Relaxed surfaces of Ba2Ru3O9 (I23)

Miller indices refer to the conventional cell with roughly a = 9.3 Å. A slab's termination, or an adsorbate's site, needn't be the most stable one. Unless it was free, the lattice is the bulk crystal's, which may come from another functional.

A (110) slab (16 Ba, 72 O and 24 Ru atoms), relaxed in r2SCAN with the first 48 atoms held:
112
Lattice="9.4044 0 0 0 13.2999 0 0 0 28.9269" pbc="T T F"
O 1.396 0 12.322
O 8.008 0 12.322
Ba 6.472 2.503 12.322
Ba 1.77 4.147 12.322
O 3.306 6.65 12.322
O 6.098 6.65 12.322
Ba 1.77 9.153 12.322
Ba 6.472 10.797 12.322
O 9.257 2.367 12.704
O 4.555 9.017 12.704
Ru 4.702 5.649 13.323
Ru 0 12.299 13.323
O 6.106 4.595 14.168
O 1.404 11.245 14.168
O 3.298 4.804 14.377
O 8 11.454 14.377
O 1.944 2.436 14.55
O 6.646 9.086 14.55
Ru 0 2.324 14.647
Ru 4.702 8.974 14.647
O 0.147 0.381 14.689
O 4.702 2.338 14.66
O 0 4.312 14.66
O 4.85 7.031 14.689
O 0 8.988 14.66
O 4.702 10.962 14.66
Ba 2.932 0 14.825
O 7.461 2.228 14.758
Ba 7.635 6.65 14.825
O 2.759 8.878 14.758
Ru 3.287 3.325 15.647
Ru 6.117 3.325 15.647
Ru 1.415 9.975 15.647
Ru 7.989 9.975 15.647
Ba 7.635 0 16.469
O 7.461 4.422 16.536
Ba 2.932 6.65 16.469
O 2.759 11.072 16.536
O 0 2.338 16.634
Ru 0 4.326 16.648
O 4.702 4.312 16.634
O 0.147 6.268 16.605
O 4.702 8.988 16.634
O 0 10.962 16.634
Ru 4.702 10.975 16.648
O 4.85 12.918 16.605
O 1.944 4.214 16.744
O 6.646 10.864 16.744
O 5.032 0.77 7.771
O 6.803 2.68 7.806
O 0.33 7.42 7.771
O 2.101 9.33 7.806
O 4.72 4.427 7.934
O 0.017 11.077 7.934
Ba 7.744 0.031 8.05
O 0.042 2.238 8.036
O 2.825 2.286 8.043
Ba 3.042 6.681 8.05
O 4.744 8.888 8.036
O 7.527 8.936 8.043
Ru 4.808 2.514 8.19
Ru 0.105 9.164 8.19
Ru 1.449 3.157 8.955
Ru 6.151 9.807 8.955
Ru 7.99 3.144 9.108
Ru 3.287 9.794 9.108
O 9.309 4.462 9.318
O 4.606 11.112 9.318
Ba 2.877 0.029 9.547
Ba 7.579 6.679 9.547
O 2.704 4.459 9.716
O 7.406 11.109 9.716
Ru 4.688 4.328 9.94
O 4.839 6.303 9.897
Ru 9.39 10.978 9.94
O 0.136 12.953 9.897
O 4.642 2.303 10.09
O 6.625 4.209 10.08
O 9.344 8.953 10.09
O 1.923 10.859 10.08
O 7.917 1.781 10.329
O 3.215 8.43 10.329
O 1.426 2.107 10.519
O 6.128 8.757 10.519
Ru 0.005 0.949 11.362
Ru 4.707 7.598 11.362
O 4.515 4.297 11.905
O 9.218 10.947 11.905
O 3.215 1.804 16.851
O 7.917 8.454 16.851
O 6.098 2.066 17.154
O 1.395 8.716 17.154
Ru 4.592 1.077 17.997
Ru 9.295 7.727 17.997
O 9.175 4.11 18.65
O 4.473 10.76 18.65
Ba 6.375 4.132 18.873
O 7.991 6.637 18.851
Ba 1.673 10.782 18.873
O 3.289 13.287 18.851
Ba 1.834 2.432 18.965
Ba 6.537 9.081 18.965
O 5.862 0.127 19.205
O 4.396 2.486 19.206
O 1.16 6.777 19.205
O 9.098 9.136 19.206
Ru 0.121 5.418 19.943
Ru 4.824 12.068 19.943
O 1.487 4.496 20.596
O 6.189 11.146 20.596
O 8.276 5.409 21.126
O 3.573 12.059 21.126
